Relaxed structures from a DFT study of randomly placed W atoms on Al sites in Al5W (P6322); 6.2 per 100 lattice sites, or 8% of the Al sites

They can include metastable forms, forms that only their symmetry keeps from distorting, and reference structures, such as a clean host or a free molecule. Many lattices were held, and may come from another functional. Learned potentials proposed many of the starting structures, and made any amorphous part.

A periodic cell (148 Al and 44 W atoms), relaxed in PBEsol with the lattice free:
192
Lattice="4.821 -8.455 -8.9177 4.8618 -8.386 8.8743 -14.549 -8.4345 -0.0662" pbc="T T T"
Al -9.702 -16.869 -6.766
Al -7.3 -15.468 -6.754
W -4.869 -14.077 -6.754
W -7.275 -18.318 -6.714
Al -2.435 -12.678 -6.729
Al 2.393 -12.599 -6.709
Al -0.018 -11.256 -6.727
W 2.418 -9.841 -6.656
Al -0.026 -8.446 -6.666
Al 4.865 -11.241 -6.647
W -2.379 -9.86 -6.623
Al -3.251 -16.862 -4.568
Al -0.817 -15.451 -4.565
Al -10.531 -15.379 -4.603
Al -0.828 -12.662 -4.555
Al -8.075 -19.689 -4.498
Al -5.675 -18.252 -4.526
Al -8.09 -16.85 -4.525
Al -5.687 -15.42 -4.533
Al -3.264 -14.08 -4.522
Al 1.624 -14.073 -4.538
Al -8.165 -14.028 -4.541
Al 4.088 -12.66 -4.465
W -10.551 -12.605 -4.51
Al -5.678 -12.642 -4.533
Al -8.158 -11.263 -4.499
Al -3.255 -11.251 -4.504
Al 1.638 -11.208 -4.471
Al -5.685 -9.892 -4.526
Al -0.8 -9.862 -4.472
Al 4.029 -9.811 -4.463
Al -3.226 -8.465 -4.507
Al -0.801 -7.026 -4.465
Al 1.593 -5.628 -4.489
Al 1.64 -8.425 -4.449
Al -9.691 -13.996 -2.387
W -0.004 -11.338 -2.35
W -2.487 -7.095 -2.376
W -4.897 -19.662 -2.333
Al -2.489 -18.288 -2.349
Al 2.372 -18.271 -2.262
Al -7.371 -18.25 -2.275
Al -4.882 -16.86 -2.304
W -0.042 -16.837 -2.34
W -2.393 -15.461 -2.314
W -7.269 -15.442 -2.33
W 2.401 -15.408 -2.283
Al 4.869 -14.052 -2.272
Al -4.852 -14.047 -2.305
Al -0.003 -14.048 -2.276
W 2.401 -12.691 -2.284
Al -7.258 -12.633 -2.291
Al -2.43 -12.637 -2.277
Al 7.251 -12.639 -2.255
W -4.838 -11.241 -2.288
W 4.805 -11.228 -2.272
Al -7.292 -9.84 -2.305
Al -2.428 -9.834 -2.285
Al -4.864 -8.451 -2.298
Al 4.815 -8.395 -2.255
W 2.463 -6.989 -2.306
Al 4.804 -16.883 -2.242
W -9.714 -11.197 -2.226
Al 0.001 -8.513 -2.219
Al -0.037 -5.716 -2.172
Al -2.477 -4.305 -2.202
Al 2.392 -4.192 -2.204
W 7.187 -15.486 -2.149
Al 2.387 -9.879 -2.145
W -0.062 -2.878 -2.139
W 0.579 -18.218 -0.174
Al -8.933 -15.476 -0.174
Al -4.058 -23.846 -0.142
Al -1.636 -22.468 -0.105
Al -4.107 -21.052 -0.121
Al 0.763 -21.006 -0.089
Al -6.482 -19.678 -0.091
Al -1.658 -19.673 -0.127
Al 3.081 -19.586 -0.058
Al -4.103 -18.301 -0.062
Al -6.531 -16.871 -0.11
Al -1.703 -16.864 -0.1
Al -4.047 -15.441 -0.088
Al -6.489 -14.079 -0.091
Al 8.074 -14.092 -0.065
Al -4.063 -12.652 -0.075
Al -8.931 -12.642 -0.128
Al -6.431 -11.181 -0.097
Al -1.492 -11.148 -0.075
Al -8.862 -9.817 -0.067
Al -3.961 -9.828 -0.086
Al -11.331 -8.441 -0.052
Al -6.461 -8.396 -0.079
Al -1.557 -8.312 -0.07
Al -3.938 -6.953 -0.113
Al 3.223 -5.685 -0.071
Al -6.441 -5.603 -0.059
Al -4.08 -4.219 -0.053
Al 5.602 -18.265 -0.022
Al 3.099 -16.876 -0.003
Al 8.036 -16.865 -0.003
Al 0.776 -15.431 -0.017
Al 5.595 -15.444 -0.012
Al 3.192 -14.077 -0.041
Al -1.6 -14.011 -0.037
Al 5.656 -12.609 -0.023
Al 0.838 -12.525 0
W 3.288 -11.401 0.038
Al -11.295 -11.222 -0.049
Al 5.513 -9.87 0.001
W 3.146 -8.45 0.028
Al -8.872 -6.986 -0.047
Al 0.824 -7.049 -0.01
Al 0.808 -4.232 0.018
Al 0.809 -1.437 0.029
W -1.526 -5.515 0.119
Al -1.599 -2.802 0.077
W 0.921 -9.778 0.151
W -9.685 -14.073 1.946
W -4.851 -22.481 2.009
Al -2.434 -21.046 2.104
Al 0.056 -19.645 2.088
W -7.195 -18.306 2.127
W -2.461 -18.279 2.125
Al -9.683 -16.871 2.126
Al -7.287 -15.483 2.116
Al -2.421 -15.436 2.143
Al -7.272 -12.598 2.066
Al -2.408 -12.621 2.138
Al -9.655 -11.232 2.149
Al -4.837 -11.214 2.14
W -7.234 -9.787 2.125
Al -4.802 -8.413 2.086
W -4.914 -19.691 2.228
Al -4.859 -16.857 2.159
Al 0.039 -16.846 2.151
Al 2.416 -15.409 2.19
Al 7.239 -15.448 2.172
W -4.876 -14.047 2.158
W -0.027 -14.034 2.197
W 4.805 -13.983 2.157
Al 7.25 -12.672 2.205
Al 0.038 -11.227 2.215
Al 4.864 -11.191 2.233
W -2.371 -9.815 2.166
Al -9.69 -8.416 2.151
Al -7.245 -7.002 2.16
Al -2.386 -7.044 2.168
Al 2.452 -7.009 2.212
W -4.785 -5.621 2.169
Al 2.45 -4.262 2.2
Al 2.385 -12.599 2.265
Al 0.066 -8.383 2.281
W -0.023 -5.597 2.253
W 2.47 -9.782 2.43
W -8.209 -14.043 4.205
Al -8.064 -16.782 4.348
W -10.406 -15.472 4.297
W -10.466 -12.499 4.346
Al -8.095 -11.245 4.309
Al -8.078 -19.616 4.444
Al -5.679 -18.242 4.429
Al -3.223 -16.835 4.382
Al -5.739 -15.39 4.382
Al -0.822 -15.434 4.369
Al 1.584 -14.053 4.407
Al -3.268 -14.042 4.37
Al -5.69 -12.642 4.366
Al -0.799 -12.637 4.397
Al -3.22 -11.214 4.358
Al -5.667 -9.842 4.353
Al -0.778 -9.837 4.429
Al -3.182 -8.424 4.401
Al -0.763 -6.998 4.447
Al 1.802 -5.63 4.449
Al 4.04 -12.61 4.464
Al 1.607 -11.182 4.507
Al 4.083 -9.816 4.54
Al 1.734 -8.351 4.528
Al -9.742 -14.047 6.501
W -4.843 -11.226 6.546
Al -7.319 -18.181 6.625
Al -4.856 -16.792 6.598
W -7.266 -15.402 6.623
W -2.433 -15.436 6.588
Al -4.841 -14 6.613
Al -0.03 -14.043 6.598
Al -7.293 -12.646 6.554
Al -2.436 -12.638 6.592
W -0.061 -11.215 6.652
Al 2.395 -9.862 6.738
Al 4.802 -8.417 6.67

A periodic cell (148 Al and 44 W atoms), relaxed in PBEsol with the lattice free:
192
Lattice="4.8518 -8.4344 8.9173 9.7385 0.0067 -8.9299 7.2431 12.5645 8.8534" pbc="T T T"
Al 9.758 0.068 -6.675
Al 11.266 2.677 -4.556
W 11.209 -2.977 -4.462
Al 8.922 -1.441 -4.451
Al 11.327 -0.147 -4.52
Al 6.452 -0.042 -4.449
W 8.833 1.244 -4.332
Al 12.206 -4.241 -2.263
Al 12.163 -1.464 -2.327
W 12.093 1.36 -2.35
Al 9.698 2.799 -2.287
Al 12.097 4.16 -2.324
W 14.576 5.592 -2.341
Al 12.131 6.959 -2.281
Al 14.554 8.377 -2.283
W 9.76 -2.85 -2.232
Al 7.298 -1.421 -2.205
Al 9.726 -0.061 -2.201
Al 4.877 0.027 -2.23
W 7.297 1.441 -2.23
Al 13.07 -5.64 -0.052
Al 12.987 -2.764 -0.053
Al 10.561 -1.469 -0.063
Al 12.93 0.048 -0.051
Al 12.963 2.775 -0.051
W 15.346 4.139 -0.124
Al 10.486 4.207 -0.062
Al 12.998 5.515 -0.067
Al 8.033 5.642 -0.063
Al 15.39 6.9 -0.057
Al 12.924 8.335 -0.062
Al 15.373 9.803 -0.057
Al 10.572 -4.252 -0.032
Al 8.131 -2.819 -0.017
Al 8.098 0.019 -0.02
Al 5.681 1.41 -0.046
Al 10.572 1.405 -0.043
Al 15.385 1.42 -0.027
Al 8.118 2.803 -0.024
Al 10.518 6.949 -0.035
Al 5.699 -1.416 0.069
W 3.308 -0.077 0.073
W 14.635 -5.601 2.138
Al 12.193 -4.227 2.144
W 7.375 -1.4 2.143
W 12.166 -1.417 2.094
Al 14.541 5.53 2.111
W 12.134 6.914 2.097
Al 14.564 8.36 2.148
W 9.739 -5.65 2.184
Al 7.355 -4.186 2.25
Al 9.773 -2.854 2.161
Al 14.573 -2.854 2.187
W 2.519 -1.382 2.16
Al 9.725 -0.065 2.177
Al 4.938 -0.033 2.221
Al 14.564 -0.047 2.179
Al 16.992 1.337 2.226
Al 2.427 1.38 2.172
Al 7.297 1.362 2.228
W 12.135 1.376 2.242
W 9.73 2.741 2.2
W 4.867 2.777 2.177
Al 7.263 4.179 2.197
Al 12.091 4.166 2.227
Al 16.94 4.166 2.151
Al 9.662 5.558 2.164
W 7.244 6.986 2.21
W 17.031 7.034 2.202
Al 9.724 8.326 2.222
Al 12.144 9.72 2.239
Al 17.007 9.852 2.189
W 14.576 11.186 2.158
Al 12.215 -6.987 2.272
Al 4.996 -2.817 2.32
W 14.495 2.699 2.262
Al 11.361 -2.818 4.339
Al 8.9 -7 4.398
Al 11.366 -5.671 4.39
Al 6.463 -5.585 4.422
Al 13.766 -4.373 4.393
Al 4.041 -4.233 4.424
Al 8.951 -4.193 4.398
Al 16.138 -2.865 4.398
Al 4.016 -1.57 4.425
Al 8.902 -1.472 4.357
Al 13.708 -1.447 4.409
Al 6.478 -0.161 4.448
Al 16.141 -0.051 4.425
W 11.378 -0.039 4.409
Al 3.993 1.312 4.396
Al 13.683 1.339 4.446
Al 18.581 1.362 4.424
Al 6.429 2.734 4.448
Al 16.145 2.729 4.418
Al 4.042 4.141 4.405
Al 8.942 4.191 4.421
Al 13.756 4.216 4.412
Al 18.593 4.167 4.416
Al 6.444 5.603 4.406
Al 16.124 5.587 4.374
Al 11.279 5.723 4.385
Al 18.565 6.923 4.425
Al 8.896 7.01 4.399
Al 13.623 7.05 4.374
Al 16.097 8.347 4.403
Al 6.456 8.39 4.43
Al 13.673 9.813 4.431
W 11.154 11.219 4.372
Al 8.888 1.369 4.472
Al 11.31 2.723 4.47
Al 8.876 9.821 4.504
W 6.46 -2.909 4.62
W 11.237 8.612 4.581
W 7.252 -6.984 6.535
W 4.922 -5.615 6.632
Al 9.738 -5.621 6.613
Al 12.122 -4.199 6.639
W 9.745 -2.773 6.641
W 14.484 -2.813 6.629
W 12.07 -1.391 6.554
Al 19.398 2.757 6.634
Al 16.978 4.147 6.619
Al 7.27 4.21 6.633
Al 12.105 4.203 6.571
W 9.706 5.638 6.641
W 14.559 5.56 6.618
W 19.458 5.553 6.623
Al 16.982 6.905 6.629
Al 7.27 7.03 6.629
Al 12.143 7.011 6.633
Al 7.346 -4.268 6.716
W 4.887 -2.876 6.748
Al 7.28 -1.393 6.66
Al 4.806 -0.015 6.671
Al 9.657 0.027 6.659
Al 14.538 -0.042 6.675
W 7.247 1.403 6.69
W 12.077 1.405 6.746
W 16.973 1.363 6.667
Al 4.779 2.762 6.666
Al 9.655 2.831 6.684
Al 14.515 2.761 6.65
Al 9.635 8.438 6.701
Al 14.556 8.358 6.674
W 7.21 9.818 6.651
Al 9.678 11.243 6.656
W 12.138 9.778 6.789
Al 15.379 4.135 8.833
Al 8.021 5.601 8.847
Al 12.963 5.563 8.819
Al 15.39 6.929 8.842
Al 10.516 6.974 8.84
Al 5.738 -7.056 8.892
Al 8.123 -5.739 8.873
Al 5.667 -4.277 8.902
Al 10.479 -4.264 8.872
Al 8.098 -2.798 8.892
Al 5.66 -1.453 8.911
Al 10.528 -1.418 8.871
Al 12.899 -0.062 8.883
Al 8.046 -0.018 8.911
Al 15.355 1.347 8.899
Al 10.469 1.412 8.925
Al 12.941 2.737 8.888
Al 17.79 2.706 8.888
Al 8.026 2.781 8.937
Al 20.229 4.134 8.871
Al 10.464 4.19 8.876
Al 17.855 5.554 8.857
Al 12.934 8.349 8.909
Al 8.017 8.408 8.887
Al 10.536 9.786 8.919
Al 8.132 11.2 8.851
Al 14.565 5.568 11.034
W 12.135 6.868 11.033
Al 7.279 -4.266 11.117
Al 9.697 -2.856 11.104
W 7.257 -1.46 11.119
Al 9.687 -0.061 11.125
Al 12.147 1.341 11.128
W 9.672 2.761 11.131
W 14.566 2.761 11.078
Al 17.011 4.14 11.071
W 12.107 4.185 11.073
Al 9.646 5.57 11.107
Al 9.739 8.388 11.089
Al 8.836 -1.486 13.332
Al 11.27 2.743 13.318
Al 13.706 4.153 13.262
Al 11.296 5.601 13.307
Al 12.083 4.15 15.565

A periodic cell (148 Al and 44 W atoms), relaxed in PBEsol with the lattice free:
192
Lattice="-0.049 -8.4329 8.8487 12.1745 -4.2158 -8.9153 9.6867 8.4661 8.8263" pbc="T T T"
Al 12.185 -4.203 -6.726
Al 11.353 -5.636 -4.453
Al 8.926 -4.209 -4.47
Al 11.352 -2.802 -4.486
Al 13.768 -1.396 -4.523
Al 13.821 -4.223 -4.441
Al 12.23 -9.836 -2.268
W 12.284 -7.069 -2.348
Al 7.313 -4.233 -2.285
W 12.159 -4.157 -2.266
W 14.649 -2.695 -2.29
Al 12.174 -1.392 -2.254
Al 17.037 -1.383 -2.313
Al 9.743 0 -2.276
W 14.589 -0.015 -2.288
W 17.043 1.406 -2.268
Al 9.829 -5.672 -2.193
W 14.578 -5.647 -2.214
W 4.9 -2.805 -2.23
W 9.742 -2.808 -2.235
Al 7.317 -1.406 -2.231
Al 12.921 -11.219 -0.084
Al 10.532 -9.869 -0.058
W 15.252 -7.019 -0.057
Al 12.875 -5.655 -0.056
Al 10.525 -4.25 -0.051
Al 15.332 -4.25 -0.069
Al 17.753 -2.807 -0.095
Al 15.377 -1.386 -0.062
Al 12.95 0.036 -0.051
Al 15.418 1.456 -0.066
Al 17.929 2.756 -0.051
Al 12.841 -8.368 -0.039
W 10.369 -7.02 0.043
Al 8.087 -5.64 -0.006
Al 5.629 -4.203 -0.017
Al 3.189 -2.815 -0.044
Al 8.118 -2.809 -0.032
Al 12.965 -2.81 -0.047
Al 5.669 -1.385 -0.043
Al 10.542 -1.396 0.006
Al 3.185 0.005 -0.039
Al 8.1 0.035 -0.018
Al 17.828 0.023 -0.044
Al 10.569 1.462 -0.005
Al 9.687 -11.257 2.15
Al 14.473 -8.408 2.102
Al 16.961 -4.172 2.133
Al 14.595 -2.811 2.143
W 16.903 -1.35 2.069
Al 19.33 0.084 2.141
W 12.128 1.369 2.148
Al 16.951 1.455 2.146
Al 16.963 4.244 2.114
W 12.085 -9.822 2.174
Al 9.637 -8.462 2.164
Al 7.25 -7.041 2.2
Al 12.053 -6.985 2.155
W 4.87 -5.633 2.191
W 9.664 -5.573 2.247
W 14.518 -5.6 2.207
Al 2.415 -4.188 2.186
W 7.302 -4.215 2.17
Al 12.159 -4.184 2.243
Al 4.831 -2.789 2.171
Al 9.758 -2.756 2.2
W 12.219 -1.458 2.169
W 2.43 -1.359 2.194
W 7.296 -1.374 2.157
Al 4.835 0.028 2.175
Al 14.551 0.005 2.207
W 9.739 0.073 2.181
Al 2.388 1.429 2.188
Al 7.258 1.448 2.153
W 14.502 2.815 2.159
W 9.599 2.913 2.18
W 19.417 2.904 2.208
Al 11.287 -8.41 4.34
Al 16.169 -8.383 4.334
Al 16.201 -5.564 4.349
Al 18.622 -4.125 4.331
Al 16.283 0.006 4.348
Al 18.62 1.446 4.347
Al 6.438 2.813 4.35
Al 11.317 2.78 4.348
Al 8.866 -9.872 4.386
Al 6.478 -8.426 4.42
Al 4.02 -7.024 4.384
Al 8.895 -7.002 4.428
Al 13.727 -6.996 4.362
Al 1.57 -5.611 4.397
Al 6.484 -5.624 4.394
Al 11.326 -5.612 4.41
Al 4.07 -4.244 4.371
Al 8.93 -4.159 4.416
Al 13.816 -4.19 4.383
Al 1.652 -2.78 4.396
Al 6.464 -2.773 4.353
Al 11.354 -2.765 4.431
Al 16.306 -2.718 4.361
Al 3.985 -1.396 4.412
Al 8.906 -1.354 4.397
Al 13.798 -1.43 4.38
Al 6.439 -0.025 4.378
Al 11.384 0.035 4.363
Al 21.055 0.05 4.357
Al 4.028 1.446 4.367
Al 8.845 1.444 4.356
Al 13.692 1.446 4.383
Al 16.16 2.785 4.365
Al 8.892 4.245 4.374
Al 13.781 4.267 4.385
Al 16.168 5.666 4.369
W 18.734 -1.356 4.474
W 4.877 -2.813 6.497
W 14.641 -2.811 6.494
Al 14.602 0.032 6.544
W 7.244 1.379 6.547
W 9.684 5.7 6.487
Al 4.826 -8.43 6.611
W 12.106 -7.051 6.552
W 2.426 -7.026 6.582
W 7.284 -7.022 6.613
Al 4.858 -5.635 6.579
Al 9.72 -5.604 6.629
Al 14.558 -5.633 6.579
Al 19.421 -5.61 6.558
Al 2.46 -4.239 6.62
Al 7.256 -4.193 6.64
Al 12.191 -4.191 6.628
Al 16.989 -4.229 6.622
W 9.723 -2.774 6.629
W 19.425 -2.794 6.593
Al 7.247 -1.396 6.599
Al 12.199 -1.371 6.647
Al 17.007 -1.389 6.571
Al 4.791 0.025 6.589
Al 9.709 0.026 6.616
Al 19.522 0.034 6.609
W 17.048 1.447 6.598
Al 9.668 2.82 6.598
Al 14.552 2.858 6.595
Al 7.253 4.184 6.556
Al 12.103 4.288 6.584
Al 12.128 7.067 6.583
W 12.116 1.472 6.651
Al 8.048 2.765 8.746
W 8.226 5.391 8.711
Al 5.605 -6.975 8.798
Al 3.18 -5.609 8.785
Al 8.034 -5.596 8.804
Al 12.849 -5.603 8.807
Al 20.212 -4.308 8.768
Al 5.499 -4.16 8.758
Al 15.18 -4.176 8.772
Al 8.018 -2.76 8.816
Al 17.75 -2.771 8.79
Al 15.222 -1.461 8.784
Al 5.529 -1.444 8.817
Al 10.452 -1.373 8.835
Al 7.964 0.027 8.82
Al 12.904 -0.001 8.801
Al 17.735 0.008 8.816
Al 10.474 1.396 8.831
Al 15.345 1.399 8.78
Al 12.93 2.829 8.84
W 10.446 4.058 8.832
Al 10.497 6.944 8.802
Al 10.425 -4.153 8.855
W 12.726 -2.759 8.913
W 4.758 -5.581 11.008
Al 12.001 -4.258 11.019
Al 7.154 -4.161 11.009
Al 4.749 -2.759 11.004
Al 9.591 -2.769 11.046
Al 14.484 -2.794 10.99
W 7.205 -1.364 11.022
W 12.077 -1.377 11.05
W 16.913 -1.379 11.025
Al 14.534 0.027 11.03
Al 9.62 0.065 11.047
Al 12.103 1.433 11.029
W 9.612 2.885 11.03
Al 9.641 5.7 10.992
Al 7.149 1.497 11.071
Al 11.248 -2.775 13.212
Al 8.792 -1.354 13.226
Al 13.712 -1.394 13.238
Al 11.295 0.022 13.241
Al 6.402 -2.75 13.255
Al 8.847 1.48 13.256
Al 9.678 0.039 15.442
